Relaxed structures: R-3m RbTbSe2(10-14) on F-43m SiC(110)

1 cell of RbTbSe2(10-14) on 3 of SiC(110), with [1-210] along [001]; the film is strained by +3.2% and −0.5% in the plane and −0.2% along its normal. The learned potential PET-MAD placed the film on the substrate, for up to three pairs of terminations. DFT then relaxed up to 6 Å on each side of the interface, with the rest of the substrate held and the rest of the film rigid, and the same atoms of each slab alone.

The interface (36 C, 6 Rb, 12 Se, 36 Si and 6 Tb atoms), relaxed in r2SCAN+rVV10:
96
Lattice="0 4.3503 0 -9.2285 0 0 0 0 48" pbc="T T F"
C -6.155 1.129 6.518
C -3.079 1.129 6.518
C -0.002 1.129 6.518
Si -7.694 1.952 6.755
Si -4.618 1.952 6.755
Si -1.542 1.952 6.755
Si -6.154 0.003 7.987
Si -3.077 0.003 7.987
Si -0.001 0.003 7.987
C -7.692 3.291 8.024
C -4.616 3.291 8.024
C -1.54 3.291 8.024
C -6.154 1.085 9.569
C -3.078 1.085 9.569
C -0.002 1.085 9.569
Si -7.692 2.173 9.595
Si -4.616 2.173 9.595
Si -1.539 2.173 9.595
Si -6.153 0.003 11.11
Si -3.077 0.003 11.11
Si -0.001 0.003 11.11
C -7.692 3.267 11.114
C -4.616 3.267 11.114
C -1.54 3.267 11.114
C -6.152 1.088 12.648
C -3.076 1.088 12.648
C 0 1.088 12.648
Si -7.69 2.175 12.648
Si -4.614 2.175 12.648
Si -1.538 2.175 12.648
Si -6.152 0 14.186
Si -3.076 0 14.186
Si 0 0 14.186
C -7.69 3.263 14.186
C -4.614 3.263 14.186
C -1.538 3.263 14.186
C -6.152 1.088 15.724
C -3.076 1.088 15.724
C 0 1.088 15.724
Si -7.69 2.175 15.724
Si -4.614 2.175 15.724
Si -1.538 2.175 15.724
Si -6.152 0 17.262
Si -3.076 0 17.262
Si 0 0 17.262
C -7.69 3.263 17.262
C -4.614 3.263 17.262
C -1.538 3.263 17.262
C -6.152 1.096 18.789
C -3.072 1.088 18.814
C -0.005 1.085 18.815
Si -7.7 2.177 18.799
Si -4.607 2.177 18.798
Si -1.536 2.182 18.817
C -7.698 3.254 20.329
C -4.607 3.254 20.331
Si -6.154 4.334 20.294
Si -0.003 0.001 20.365
C -1.538 3.257 20.372
Si -3.072 4.346 20.352
C -6.149 1.114 21.838
C -3.069 1.107 21.932
C -0.005 1.103 21.937
Si -7.696 2.173 21.902
Si -4.609 2.172 21.901
Si -1.532 2.187 21.955
Si -6.155 4.123 23.067
Si -3.112 4.207 23.316
C -7.664 3.27 23.363
C -4.632 3.268 23.381
Si -9.179 4.258 23.403
C -1.54 3.294 23.467
Se -8.946 0.677 25.672
Tb -1.609 2.801 25.838
Rb -6.174 2.608 25.921
Se -3.494 0.644 25.971
Se -1.468 2.799 28.766
Rb -8.015 0.608 28.921
Tb -3.383 0.614 28.944
Se -5.328 2.793 29.159
Se -3.34 0.625 31.811
Tb -5.28 2.788 32.027
Rb -0.669 2.792 32.03
Se -7.222 0.606 32.247
Se -5.245 2.8 34.914
Tb -7.184 0.613 35.13
Rb -2.573 0.617 35.133
Se -9.127 2.781 35.35
Se -7.125 0.61 38.03
Tb -9.023 2.783 38.243
Se -1.777 0.61 38.338
Rb -4.49 2.786 38.256
Tb -1.858 0.612 41.081
Se -9.103 2.786 41.111
Rb -6.395 0.61 41.549
Se -3.627 2.787 41.546

The strained slab of R-3m RbTbSe2(10-14) alone (6 Rb, 12 Se and 6 Tb atoms), relaxed in r2SCAN+rVV10:
24
Lattice="0 4.3503 0 -9.2285 0 0 0 0 30.24" pbc="T T F"
Se -8.819 0.614 7.15
Rb -6.048 2.79 7.15
Se -3.342 0.615 7.592
Tb -1.36 2.791 7.622
Rb -7.956 0.614 10.447
Se -1.442 2.789 10.366
Tb -3.425 0.614 10.458
Se -5.323 2.79 10.67
Se -3.322 0.62 13.352
Tb -5.261 2.782 13.569
Rb -0.65 2.787 13.571
Se -7.204 0.6 13.788
Se -5.226 2.795 16.455
Tb -7.166 0.607 16.671
Rb -2.554 0.612 16.674
Se -9.108 2.775 16.891
Se -7.106 0.605 19.571
Tb -9.004 2.777 19.784
Rb -4.472 2.78 19.797
Se -1.759 0.605 19.879
Tb -1.839 0.607 22.622
Se -9.085 2.78 22.652
Rb -6.377 0.605 23.09
Se -3.608 2.781 23.087
